Relaxed structures: P4/mmm TiAl(001) on R-3c LaAlO3(01-12)

4 cells of TiAl(001) on 1 of LaAlO3(01-12), with [010] along [01-1-1]; the film is strained by −4.7% and −4.9% in the plane and +5.1% along its normal. The learned potential PET-MAD placed the film on the substrate, for up to three pairs of terminations. DFT then relaxed up to 6 Å on each side of the interface, with the rest of the substrate held and the rest of the film rigid, and the same atoms of each slab alone.

The interface (22 Al, 10 La, 30 O and 12 Ti atoms), relaxed in r2SCAN+rVV10:
74
Lattice="5.3394 0 0 0 5.3496 0 0 0 44.8" pbc="T T F"
O 5.307 0.325 6.517
La 5.307 2.429 6.79
O 1.272 3.896 8.31
O 3.967 3.921 8.3
Al 5.299 5.266 8.31
O 1.316 1.389 8.551
O 3.975 1.41 8.553
Al 2.634 2.71 8.634
La 2.624 0.03 10.25
O 5.309 5.194 10.281
La 5.296 2.684 10.375
O 2.642 2.849 10.403
O 3.899 1.262 12.123
O 1.229 1.413 12.123
Al 5.309 0 12.229
Al 2.639 2.675 12.229
O 4.049 3.937 12.335
O 1.38 4.087 12.335
La 2.644 0 14.119
O 5.314 0.15 14.119
O 2.644 2.524 14.119
La 5.314 2.675 14.119
O 1.239 3.937 15.902
O 3.909 4.087 15.902
Al 5.319 0 16.008
Al 2.649 2.675 16.008
O 1.39 1.262 16.114
O 4.06 1.413 16.114
La 2.654 0 17.898
La 5.324 2.675 17.898
O 2.654 2.825 17.898
O 5.324 5.199 17.898
O 3.919 1.262 19.681
O 1.249 1.413 19.681
Al 2.66 2.682 19.764
Al 5.328 5.344 19.79
O 4.069 3.94 19.875
O 1.399 4.093 19.89
O 2.662 2.56 21.627
La 0 2.668 21.624
O 5.324 0.105 21.709
La 2.669 5.34 21.769
Al 2.666 2.657 23.418
O 1.313 3.957 23.51
O 4 3.972 23.518
Al 5.334 0.014 23.636
O 1.332 1.381 23.62
O 4.015 1.397 23.619
La 5.336 2.685 25.188
O 5.335 5.304 25.633
Ti 1.251 5.335 27.269
Ti 4.079 5.332 27.268
Ti 2.664 2.681 27.905
Ti 5.332 2.663 28.174
Al 1.347 1.306 30.003
Al 3.978 1.305 30.003
Al 1.345 4.038 30
Al 3.98 4.037 30
Ti 2.663 2.671 32.111
Ti 5.332 2.672 32.066
Ti 2.663 5.347 32.081
Ti 5.332 5.346 32.106
Al 1.328 1.334 34.226
Al 3.998 1.334 34.226
Al 1.328 4.009 34.226
Al 3.998 4.009 34.226
Ti 2.663 2.672 36.352
Ti 5.332 2.672 36.352
Ti 2.663 5.347 36.352
Ti 5.332 5.347 36.352
Al 1.324 1.337 38.394
Al 3.994 1.337 38.394
Al 1.324 4.012 38.394
Al 3.994 4.012 38.394

The strained slab of P4/mmm TiAl(001) alone (12 Al and 12 Ti atoms), relaxed in r2SCAN+rVV10:
24
Lattice="5.3394 0 0 0 5.3496 0 0 0 24" pbc="T T F"
Ti 2.668 0.006 6.736
Ti 5.338 0.005 6.736
Ti 2.668 2.681 6.736
Ti 5.338 2.68 6.736
Al 1.333 1.343 8.784
Al 4.003 1.343 8.784
Al 1.333 4.018 8.784
Al 4.003 4.018 8.784
Ti 2.668 0.006 10.924
Ti 5.338 0.006 10.924
Ti 2.668 2.68 10.924
Ti 5.338 2.68 10.924
Al 1.333 1.343 13.037
Al 4.003 1.343 13.037
Al 1.333 4.018 13.037
Al 4.003 4.018 13.037
Ti 2.668 0.006 15.162
Ti 5.338 0.006 15.162
Ti 2.668 2.681 15.162
Ti 5.338 2.681 15.162
Al 1.329 1.346 17.204
Al 3.999 1.346 17.204
Al 1.329 4.021 17.204
Al 3.999 4.021 17.204

The interface (22 Al, 10 La, 30 O and 12 Ti atoms), relaxed in r2SCAN+rVV10:
74
Lattice="5.3394 0 0 0 5.3496 0 0 0 44.8" pbc="T T F"
O 5.307 0.325 6.554
La 5.307 2.429 6.826
O 1.272 3.896 8.346
O 3.967 3.921 8.337
Al 5.299 5.266 8.346
O 1.316 1.389 8.587
O 3.975 1.41 8.59
Al 2.634 2.71 8.671
La 2.624 0.03 10.286
O 5.309 5.194 10.318
La 5.296 2.684 10.411
O 2.642 2.849 10.439
O 3.899 1.262 12.159
O 1.229 1.413 12.159
Al 5.309 0 12.265
Al 2.639 2.675 12.265
O 4.049 3.937 12.372
O 1.38 4.087 12.372
La 2.644 0 14.155
O 5.314 0.15 14.155
O 2.644 2.524 14.155
La 5.314 2.675 14.155
O 1.239 3.937 15.938
O 3.909 4.087 15.938
Al 5.319 0 16.044
Al 2.649 2.675 16.044
O 1.39 1.262 16.151
O 4.06 1.413 16.151
La 2.654 0 17.934
La 5.324 2.675 17.934
O 2.654 2.825 17.934
O 5.324 5.199 17.934
O 3.919 1.262 19.717
O 1.249 1.413 19.717
Al 2.66 2.679 19.802
Al 5.328 5.343 19.832
O 4.067 3.94 19.916
O 1.401 4.092 19.932
O 2.661 2.549 21.667
La 0 2.661 21.655
O 5.324 0.107 21.754
La 2.67 5.332 21.815
Al 2.665 2.65 23.459
O 1.311 3.948 23.544
O 4.002 3.96 23.55
Al 5.333 0.007 23.718
O 1.326 1.381 23.669
O 4.017 1.397 23.668
La 5.335 2.69 25.184
O 5.334 5.248 25.67
Al 5.331 5.272 27.473
Al 2.66 2.572 27.66
Al 2.661 5.238 27.814
Al 5.329 2.581 28.116
Ti 1.334 1.208 29.837
Ti 3.986 1.208 29.838
Ti 1.335 3.937 29.846
Ti 3.985 3.937 29.846
Al 2.659 2.57 31.99
Al 5.329 2.57 31.982
Al 2.659 5.246 32
Al 5.329 5.246 31.991
Ti 1.325 1.232 34.114
Ti 3.994 1.232 34.114
Ti 1.325 3.907 34.114
Ti 3.994 3.907 34.114
Al 2.659 2.572 36.208
Al 5.328 2.572 36.208
Al 2.659 5.247 36.208
Al 5.328 5.247 36.208
Ti 1.32 1.231 38.233
Ti 3.99 1.231 38.233
Ti 1.32 3.906 38.233
Ti 3.99 3.906 38.233

The strained slab of P4/mmm TiAl(001) alone (12 Al and 12 Ti atoms), relaxed in r2SCAN+rVV10:
24
Lattice="5.3394 0 0 0 5.3496 0 0 0 24" pbc="T T F"
Al 2.657 2.465 6.787
Al 5.326 2.465 6.787
Al 2.657 5.139 6.787
Al 5.326 5.139 6.788
Ti 1.322 1.128 8.819
Ti 3.991 1.127 8.819
Ti 1.322 3.802 8.819
Ti 3.992 3.802 8.819
Al 2.657 2.464 10.968
Al 5.327 2.464 10.968
Al 2.657 5.139 10.968
Al 5.327 5.139 10.968
Ti 1.323 1.126 13.084
Ti 3.992 1.126 13.084
Ti 1.323 3.801 13.084
Ti 3.992 3.801 13.084
Al 2.657 2.466 15.179
Al 5.326 2.466 15.179
Al 2.657 5.141 15.179
Al 5.326 5.141 15.179
Ti 1.318 1.125 17.203
Ti 3.988 1.125 17.203
Ti 1.318 3.8 17.203
Ti 3.988 3.8 17.203
